Relaxed crystal structures

Li2Ga2TeSe3 (C2), relaxed in r2SCAN+rVV10:
{"group": "C2", "cell": {"a": 12.429, "b": 5.899, "c": 6.028, "beta": 117.62}, "sites": [["Li", "4c", 0.1376, 0, 0.8694], ["Ga", "4c", 0.1269, 0.4705, 0.3849], ["Te", "2a", 0, 0.7247, 0], ["Se", "2b", 0, 0.2401, 0.5], ["Se", "4c", 0.2495, 0.7245, 0.7249]]}

LiBe2AlTe4 (I-4), relaxed in r2SCAN+rVV10:
{"group": "I-4", "cell": {"a": 5.912, "c": 11.663}, "sites": [["Be", "2a", 0, 0, 0], ["Al", "2b", 0, 0, 0.5], ["Be", "2c", 0, 0.5, 0.25], ["Li", "2d", 0, 0.5, 0.75], ["Te", "8g", 0.2235, 0.2525, 0.1254]]}

Li2Be3Te4 (P-4m2), relaxed in r2SCAN+rVV10:
{"group": "P-4m2", "cell": {"a": 4.101, "c": 11.825}, "sites": [["Be", "1a", 0, 0, 0], ["Be", "2f", 0.5, 0.5, 0.2324], ["Li", "1c", 0.5, 0.5, 0.5], ["Li", "1d", 0, 0, 0.5], ["Te", "2g", 0, 0.5, 0.1165], ["Te", "2g", 0, 0.5, 0.6497]]}

Li2B2TeSe3 (C2), relaxed in r2SCAN:
{"group": "C2", "cell": {"a": 10.566, "b": 5.734, "c": 5.914, "beta": 121.44}, "sites": [["Li", "4c", 0.1445, 0, 0.8791], ["B", "4c", 0.1291, 0.4661, 0.3898], ["Te", "2a", 0, 0.6686, 0], ["Se", "2b", 0, 0.2843, 0.5], ["Se", "4c", 0.249, 0.7202, 0.6757]]}

LiMg2AlTe4 (I-4), relaxed in r2SCAN+rVV10:
{"group": "I-4", "cell": {"a": 6.297, "c": 12.656}, "sites": [["Mg", "2a", 0, 0, 0], ["Al", "2b", 0, 0, 0.5], ["Mg", "2c", 0, 0.5, 0.25], ["Li", "2d", 0, 0.5, 0.75], ["Te", "8g", 0.2663, 0.258, 0.1227]]}

Li2Al2Te3Se (C2), relaxed in r2SCAN+rVV10:
{"group": "C2", "cell": {"a": 13.168, "b": 6.275, "c": 6.175, "beta": 119.19}, "sites": [["Li", "4c", 0.1144, 0, 0.8814], ["Al", "4c", 0.1215, 0.5285, 0.3609], ["Se", "2a", 0, 0.7405, 0], ["Te", "2b", 0, 0.2909, 0.5], ["Te", "4c", 0.2502, 0.7726, 0.7395]]}

NaLiAl2Te4 (I-4), relaxed in r2SCAN+rVV10:
{"group": "I-4", "cell": {"a": 6.754, "c": 11.152}, "sites": [["Al", "2a", 0, 0, 0], ["Li", "2b", 0, 0, 0.5], ["Al", "2c", 0, 0.5, 0.25], ["Na", "2d", 0, 0.5, 0.75], ["Te", "8g", 0.2122, 0.2611, 0.1182]]}

KLiTe (P4/nmm), relaxed in r2SCAN+rVV10:
{"group": "P4/nmm", "origin": 2, "cell": {"a": 4.804, "c": 7.65}, "sites": [["Li", "2a", 0.75, 0.25, 0], ["Te", "2c", 0.25, 0.25, 0.2004], ["K", "2c", 0.25, 0.25, 0.6642]]}
